Relaxed crystal structures

ZnSe (F-43m), relaxed in PBE:
{"group": "F-43m", "cell": {"a": 5.733}, "sites": [["Zn", "4a", 0, 0, 0], ["Se", "4c", 0.25, 0.25, 0.25]]}

ZnS (P63mc), relaxed in PBE:
{"group": "P6_3mc", "cell": {"a": 3.845, "c": 6.305}, "sites": [["Zn", "2b", "1/3", "2/3", 0], ["S", "2b", "1/3", "2/3", 0.3744]]}

Cs2Zn3S4 (Ibam), relaxed in PBE:
{"group": "Ibam", "cell": {"a": 5.908, "b": 11.474, "c": 14.126}, "sites": [["Cs", "8j", 0.2355, 0.3788, 0], ["Zn", "4a", 0, 0, 0.25], ["Zn", "8g", 0, 0.2747, 0.25], ["S", "16k", 0.219, 0.1341, 0.1578]]}

MgZnS2 (Pna21), relaxed in PBE:
{"group": "Pna2_1", "cell": {"a": 6.831, "b": 7.903, "c": 6.412}, "sites": [["Zn", "4a", 0.0803, 0.1257, 0], ["Mg", "4a", 0.087, 0.6237, -0.002], ["S", "4a", 0.0748, 0.1187, 0.3687], ["S", "4a", 0.0906, 0.6317, 0.3834]]}

Zn2GeS4 (I-4), relaxed in PBE:
{"group": "I-4", "cell": {"a": 5.267, "c": 10.767}, "sites": [["Ge", "2a", 0, 0, 0], ["Zn", "2b", 0, 0, 0.5], ["Zn", "2c", 0, 0.5, 0.25], ["S", "8g", 0.2524, 0.2284, 0.1276]]}

LiZn2AlS4 (Pmn21), relaxed in PBE:
{"group": "Pmn2_1", "cell": {"a": 7.765, "b": 6.604, "c": 6.283}, "sites": [["Zn", "4b", 0.2483, 0.3315, 0], ["Al", "2a", 0, 0.8249, -0.0011], ["Li", "2a", 0, 0.1614, 0.4974], ["S", "2a", 0, 0.8184, 0.3616], ["S", "2a", 0, 0.1531, 0.8854], ["S", "4b", 0.2595, 0.3315, 0.3761]]}

ZnBeS2 (Pna21), relaxed in PBE:
{"group": "Pna2_1", "cell": {"a": 6.272, "b": 7.294, "c": 5.98}, "sites": [["Be", "4a", 0.0766, 0.1256, 0], ["Zn", "4a", 0.088, 0.6238, 0.0014], ["S", "4a", 0.0658, 0.1084, 0.3556], ["S", "4a", 0.0999, 0.6415, 0.3936]]}

CsZn2AlS4 (Ima2), relaxed in PBE:
{"group": "Ima2", "cell": {"a": 15.26, "b": 5.755, "c": 10.81}, "sites": [["Cs", "4b", 0.25, 0.8062, 0.379], ["Al", "4a", 0, 0, -0.0027], ["Zn", "4a", 0, 0, 0.2793], ["Zn", "4a", 0, 0, 0.7119], ["S", "8c", 0.0874, 0.788, 0.1255], ["S", "8c", 0.0867, 0.2108, 0.8677]]}
